Relaxed structures from a DFT study of an N dangling bond (backed by two Si) near the interface of Si4O5N2 on Si(001)

They can include metastable forms and reference structures, such as a clean host or a free molecule. Learned potentials proposed many of the starting structures, and made any amorphous part.

A reaction's end (H7N22O54Si154, net moment 1 μB), relaxed in HSE06:
237
Lattice="11.5491 0 0 0 11.5491 0 -0.5436 -0.5228 28.8671" pbc="T T T"
O 10.919 7.292 0.132
O 0.388 11.35 0.36
O 3.302 11.324 0.383
Si 9.305 3.83 0.548
Si 10.293 11.416 0.525
Si 2.199 3.558 0.646
O 5.149 6.034 0.62
Si 4.947 11.255 0.628
Si 4.571 7.543 0.671
Si 5.174 3.288 0.804
Si 9.484 7.439 0.964
Si 2.269 7.581 1.026
Si 1.841 11.352 1.154
Si 9.566 1.793 1.832
O 5.539 8.075 1.873
Si 5.469 5.234 2.045
Si 1.8 5.521 2.045
Si 9.553 9.559 1.968
Si 5.488 1.472 2.143
Si 9.391 5.515 2.211
Si 1.844 1.841 2.26
Si 5.533 9.662 2.312
Si 1.816 9.406 2.406
Si 7.588 1.721 3.27
Si 11.355 1.863 3.425
Si 7.404 5.595 3.41
Si 11.403 5.552 3.429
Si 7.623 9.646 3.4
Si 3.651 5.552 3.517
Si 11.33 9.457 3.525
Si 3.707 1.723 3.641
Si 3.683 9.566 3.759
Si 7.502 3.65 4.74
Si 7.504 7.601 4.705
Si 7.587 -0.069 4.824
Si 11.36 7.492 4.818
Si 11.364 11.448 4.795
Si 3.703 3.685 4.933
Si 11.379 3.707 4.875
Si 3.703 7.505 4.887
Si 3.647 11.446 5.071
Si 9.408 7.531 6.138
Si 9.477 -0.103 6.2
Si 1.748 3.683 6.245
Si 5.652 3.671 6.223
Si 9.415 3.7 6.171
Si 1.737 7.534 6.191
Si 5.649 7.553 6.188
Si 5.667 11.426 6.229
Si 1.665 -0.111 6.262
Si 9.422 5.63 7.543
Si 1.716 9.475 7.539
Si 9.449 9.478 7.51
Si 1.727 1.782 7.621
Si 5.631 1.767 7.601
Si 9.457 1.795 7.578
Si 1.748 5.628 7.584
Si 5.649 5.626 7.557
Si 5.624 9.48 7.555
Si 3.683 1.754 8.925
Si 7.541 1.76 8.948
Si 3.701 5.637 8.919
Si 7.537 5.635 8.95
Si 11.356 5.636 8.927
Si 3.655 9.497 8.872
Si 7.544 9.491 8.911
Si 11.359 9.488 8.902
Si 11.366 1.781 8.963
Si -0.169 -0.16 10.312
Si 3.664 -0.167 10.286
Si 7.53 -0.159 10.321
Si -0.17 3.701 10.293
Si 3.686 3.68 10.259
Si 7.525 3.686 10.273
Si -0.169 7.591 10.27
Si 3.663 7.6 10.254
Si 7.535 7.585 10.279
Si 9.441 3.649 11.614
Si 1.774 3.665 11.635
Si 5.601 3.689 11.625
Si 9.467 7.614 11.626
Si 5.587 7.668 11.607
Si 1.766 -0.169 11.689
Si 5.571 -0.158 11.663
Si 9.462 -0.153 11.681
Si 1.749 7.567 11.654
Si 9.488 5.62 12.834
Si 5.538 5.7 12.835
Si 5.568 1.765 13.012
Si 9.448 1.766 13.049
Si 1.759 5.595 12.957
Si 1.748 1.761 13.055
Si 1.805 9.465 13.083
Si 5.619 9.526 13.112
Si 9.452 9.499 13.075
Si 7.518 5.783 14.027
Si -0.209 5.445 14.247
Si 3.7 5.681 14.3
Si -0.182 1.716 14.44
Si 7.486 1.73 14.378
Si 3.676 1.816 14.431
Si -0.153 9.423 14.405
Si 3.715 9.461 14.527
Si 7.559 9.633 14.517
Si 7.336 3.87 15.272
Si -0.124 7.364 15.532
Si 7.536 7.547 15.577
Si 3.615 3.816 15.729
Si -0.186 -0.227 15.807
Si 3.728 -0.095 15.811
Si -0.261 3.624 15.829
Si 3.744 7.471 15.867
Si 7.618 -0.004 16.057
Si 9.065 3.869 16.751
Si 5.628 4.452 16.782
Si 9.483 7.075 16.782
Si 5.794 6.802 16.948
Si 1.692 6.88 16.928
Si 1.743 0.191 17.022
H 1.721 1.69 16.985
Si 1.712 4.372 17.061
Si 5.567 -0.029 17.314
N 9.291 5.428 17.421
Si 9.68 -0.03 17.487
O 8.287 2.752 17.743
O 1.394 7.855 18.213
O 5.352 10.123 18.198
O 6.04 3.952 18.318
N 5.633 1.356 18.412
N 9.75 7.641 18.403
O 9.456 10.231 18.437
O 10.237 1.118 18.541
O 2.004 3.678 18.515
O 6.311 6.978 18.49
Si 6.893 2.596 18.59
Si 9.698 6.019 18.966
Si 1.84 -0.042 19.365
Si 9.377 8.944 19.419
O 11.136 5.478 19.456
Si 4.423 9.953 19.55
N 3.555 -0.092 19.596
O 3.419 8.679 19.551
Si 1.813 8.377 19.684
Si 4.529 1.333 19.789
N 1.043 1.495 19.937
Si 7.143 7.066 19.893
Si 1.922 3.053 20.023
N 7.794 8.675 20.015
N 1.19 9.997 20.037
Si 10.87 1.322 20.051
O 7.404 2.307 20.081
N 8.484 5.936 20.135
N 3.48 2.531 20.565
O 1.36 7.119 20.664
O 10.379 9.034 20.734
O 7.555 -0.298 20.817
Si 0.437 5.721 20.839
O 5.41 9.722 20.802
O 10.619 -0.015 20.906
O 10.142 2.483 20.915
O 1.323 4.318 20.91
H 6.116 6.846 20.913
Si 7.01 9.749 21.078
Si 7.041 1.192 21.226
Si -0.091 10.186 21.178
N 5.362 1.168 21.322
Si 9.028 5.669 21.757
N 10.74 5.916 22.022
H 2.896 0.541 22.085
Si 3.883 1.623 22.076
O 8.636 4.166 22.214
Si 9.244 2.68 22.28
O 7.969 1.678 22.446
O 8.045 6.695 22.542
O 7.299 9.273 22.606
O 0.561 10.358 22.657
H 1.352 2.587 23.268
Si 7.204 7.818 23.322
H 1.351 3.315 23.446
O 5.613 7.456 23.372
O 10.123 2.415 23.592
O 4.024 2.005 23.651
Si 11.017 6.192 23.742
O 10.672 7.807 24.003
Si 1.007 10.86 24.164
H 7.069 4.377 24.339
N 0.87 5.583 24.305
O 2.499 -0.055 24.368
O 9.63 5.561 24.41
O 3.216 8.095 24.369
O 0.018 0.5 24.617
Si 4.69 7.516 24.699
Si 3.586 1.03 24.912
N 7.799 7.745 24.926
Si 10.485 1.64 24.952
N 0.872 9.448 25.117
N 7.115 4.945 25.171
Si 8.392 6.086 25.289
Si 10.883 8.732 25.304
O 4.898 0.236 25.44
O 4.619 6.032 25.378
O 9.78 9.899 25.493
O 9.208 0.909 25.641
Si 2.178 8.46 25.583
N 5.362 8.62 25.846
Si 1.33 5.57 25.878
O 11.027 2.728 26
Si 7.044 8.826 26.045
O 3.057 1.95 26.133
N 7.265 10.548 26.058
Si 5.743 5.15 26.162
O 1.886 7.058 26.329
Si 8.896 11.006 26.272
O 2.457 4.477 26.408
Si 5.921 -0.088 26.662
O 10.902 7.869 26.672
O 2.937 9.391 26.673
N 5.096 3.683 26.799
N 8.872 6.15 26.923
Si 3.389 3.312 26.98
N 0.018 5.227 27.022
Si 4.428 9.109 27.179
O 6.466 1.295 27.312
Si -0.388 3.606 27.335
O 6.297 6.02 27.433
Si 10.474 6.48 27.388
O 7.45 8.373 27.56
Si 6.063 2.754 27.914
Si 7.637 6.787 27.918
N 5.083 10.543 27.903
O 9.21 11.014 27.877
O 0.678 2.807 28.255
O 9.866 3.564 28.288
O 4.37 7.93 28.273
O 7.404 3.421 28.524
H 1.197 7.308 28.548
N 3.178 2.993 28.721

A reaction's end (H7N22O54Si154, net moment 1 μB), relaxed in HSE06:
237
Lattice="11.5491 0 0 0 11.5491 0 -0.5436 -0.5228 28.8671" pbc="T T T"
O 10.915 7.28 0.16
O 3.3 11.318 0.343
O 0.392 11.351 0.326
Si 10.3 11.416 0.521
Si 9.301 3.83 0.572
O 5.151 6.03 0.613
Si 4.941 11.248 0.633
Si 2.197 3.564 0.664
Si 4.573 7.538 0.677
Si 5.181 3.29 0.831
Si 9.475 7.443 1
Si 2.274 7.582 1.04
Si 1.844 11.35 1.137
Si 9.566 1.786 1.829
O 5.553 8.074 1.861
Si 1.799 5.521 2.044
Si 9.557 9.572 1.971
Si 5.481 1.46 2.137
Si 5.467 5.237 2.051
Si 1.843 1.829 2.242
Si 9.382 5.511 2.227
Si 5.533 9.665 2.3
Si 1.817 9.422 2.394
Si 7.582 1.718 3.268
Si 11.358 1.859 3.423
Si 7.394 5.599 3.423
Si 11.402 5.555 3.437
Si 7.619 9.649 3.397
Si 3.651 5.561 3.523
Si 11.338 9.452 3.527
Si 3.7 1.723 3.64
Si 3.688 9.567 3.751
Si 7.497 3.645 4.74
Si 7.5 7.606 4.709
Si 7.584 -0.068 4.823
Si 11.355 7.494 4.821
Si 11.364 11.447 4.79
Si 3.702 3.684 4.926
Si 11.379 3.701 4.87
Si 3.699 7.514 4.885
Si 3.642 11.449 5.062
Si 9.406 7.529 6.142
Si 9.478 -0.106 6.197
Si 1.747 3.682 6.244
Si 5.647 3.67 6.223
Si 9.414 3.698 6.169
Si 1.735 7.532 6.194
Si 5.643 7.554 6.19
Si 5.661 11.425 6.226
Si 1.667 11.434 6.26
Si 9.419 5.627 7.545
Si 1.709 9.474 7.539
Si 9.445 9.478 7.512
Si 1.724 1.78 7.618
Si 5.629 1.764 7.599
Si 9.455 1.791 7.576
Si 1.746 5.627 7.584
Si 5.65 5.626 7.557
Si 5.62 9.481 7.556
Si 3.681 1.752 8.923
Si 7.538 1.758 8.948
Si 3.7 5.634 8.918
Si 11.354 5.632 8.928
Si 3.65 9.496 8.872
Si 7.54 9.49 8.912
Si 11.358 9.486 8.905
Si 11.365 1.78 8.963
Si 7.535 5.631 8.953
Si -0.173 -0.161 10.314
Si 3.661 -0.168 10.285
Si 7.527 -0.16 10.323
Si -0.173 3.697 10.296
Si 3.687 3.678 10.26
Si 7.524 3.682 10.277
Si -0.173 7.588 10.273
Si 3.661 7.598 10.254
Si 7.534 7.584 10.282
Si 9.439 3.646 11.617
Si 1.773 3.661 11.634
Si 5.6 3.685 11.627
Si 9.465 7.61 11.629
Si 5.584 7.663 11.608
Si 1.765 -0.17 11.688
Si 5.567 -0.16 11.663
Si 9.458 -0.154 11.684
Si 1.748 7.563 11.653
Si 9.484 5.617 12.838
Si 5.538 5.696 12.84
Si 5.565 1.76 13.015
Si 1.758 5.591 12.96
Si 1.748 1.759 13.057
Si 9.445 1.764 13.055
Si 1.804 9.464 13.08
Si 5.617 9.524 13.111
Si 9.45 9.496 13.076
Si 7.516 5.777 14.032
Si -0.211 5.443 14.246
Si 3.698 5.674 14.302
Si -0.182 1.715 14.438
Si 7.482 1.726 14.379
Si 3.675 1.814 14.433
Si -0.151 9.423 14.4
Si 3.714 9.459 14.526
Si 7.557 9.627 14.515
Si 7.331 3.864 15.278
Si -0.123 7.365 15.529
Si 7.532 7.544 15.581
Si 3.613 3.811 15.739
Si -0.185 -0.229 15.805
Si 3.732 -0.099 15.813
Si -0.264 3.621 15.829
Si 3.741 7.468 15.865
Si 7.618 -0.01 16.056
Si 9.065 3.863 16.745
Si 5.625 4.447 16.788
Si 9.485 7.077 16.771
Si 5.788 6.797 16.944
Si 1.693 6.876 16.92
Si 1.746 0.191 17.018
H 1.729 1.69 17.013
Si 1.705 4.372 17.057
Si 5.572 -0.035 17.312
N 9.289 5.427 17.416
Si 9.68 -0.035 17.474
O 8.293 2.757 17.763
O 1.394 7.835 18.226
O 5.355 10.12 18.21
O 6.036 3.949 18.332
N 5.641 1.348 18.426
N 9.758 7.636 18.406
O 9.471 10.233 18.447
O 10.238 1.114 18.537
O 1.977 3.713 18.544
O 6.295 6.978 18.499
Si 6.896 2.597 18.597
Si 9.695 6.014 18.949
Si 1.844 -0.048 19.355
Si 9.385 8.942 19.414
O 11.125 5.457 19.465
N 3.557 -0.098 19.611
O 3.42 8.673 19.57
Si 4.426 9.948 19.554
Si 1.814 8.374 19.683
Si 4.535 1.326 19.79
N 1.043 1.491 19.943
Si 7.141 7.073 19.881
Si 10.868 1.317 20.037
Si 1.918 3.043 20.023
N 7.801 8.676 20.013
N 1.191 9.991 20.043
O 7.402 2.312 20.097
N 8.484 5.936 20.129
N 3.475 2.524 20.568
O 1.358 7.107 20.676
O 10.379 9.028 20.745
O 7.554 -0.298 20.827
Si 0.442 5.711 20.817
O 5.412 9.714 20.811
O 10.617 -0.013 20.908
O 10.147 2.484 20.906
H 6.14 6.851 20.928
O 1.32 4.302 20.963
Si 7.013 9.747 21.074
Si 7.042 1.191 21.232
Si -0.093 10.189 21.173
N 5.362 1.169 21.336
Si 9.014 5.655 21.734
N 10.749 5.887 22.032
H 2.9 0.521 22.084
Si 3.876 1.614 22.07
O 8.643 4.16 22.217
H 5.296 4.557 22.15
Si 9.251 2.671 22.268
O 7.982 1.669 22.453
O 8.085 6.69 22.563
O 7.308 9.264 22.604
O 0.549 10.361 22.664
Si 7.218 7.815 23.321
O 5.631 7.434 23.375
O 3.951 2.04 23.643
O 10.157 2.437 23.575
H 1.254 4.744 23.728
Si 10.953 6.171 23.722
O 10.793 7.751 24.085
Si 1.007 10.885 24.156
H 7.07 4.383 24.344
N 0.848 5.462 24.311
O 3.227 8.085 24.349
O 2.507 -0.056 24.366
O 9.636 5.545 24.452
O 0.042 0.541 24.612
Si 4.707 7.512 24.7
Si 3.582 1.04 24.913
Si 10.483 1.657 24.947
N 7.82 7.752 24.924
N 0.881 9.482 25.126
N 7.11 4.954 25.176
Si 8.378 6.094 25.316
O 4.906 0.261 25.425
O 4.61 6.029 25.382
Si 10.908 8.755 25.358
O 9.785 9.906 25.468
O 9.213 0.911 25.618
Si 2.194 8.493 25.55
N 5.371 8.619 25.837
O 11.012 2.764 25.986
Si 1.341 5.542 25.964
Si 7.051 8.833 26.044
N 7.267 10.554 26.042
O 3.043 1.958 26.13
Si 5.739 5.147 26.176
O 1.805 7.068 26.217
Si 8.897 11.012 26.267
O 2.471 4.466 26.389
Si 5.918 -0.084 26.661
O 10.898 7.907 26.728
O 2.952 9.363 26.668
N 5.097 3.679 26.804
N 8.873 6.167 26.938
Si 3.403 3.292 27.014
N -0.003 5.245 27.004
Si 4.446 9.097 27.189
O 6.463 1.297 27.308
Si -0.403 3.607 27.351
O 6.303 6.029 27.428
Si 10.461 6.507 27.425
O 7.451 8.38 27.557
Si 6.067 2.751 27.938
Si 7.633 6.797 27.946
N 5.087 10.537 27.89
O 9.219 11.014 27.86
O 0.707 2.841 28.226
O 4.371 7.896 28.249
O 9.87 3.582 28.307
O 7.421 3.422 28.506
H 1.214 7.287 28.549
N 3.183 2.996 28.729
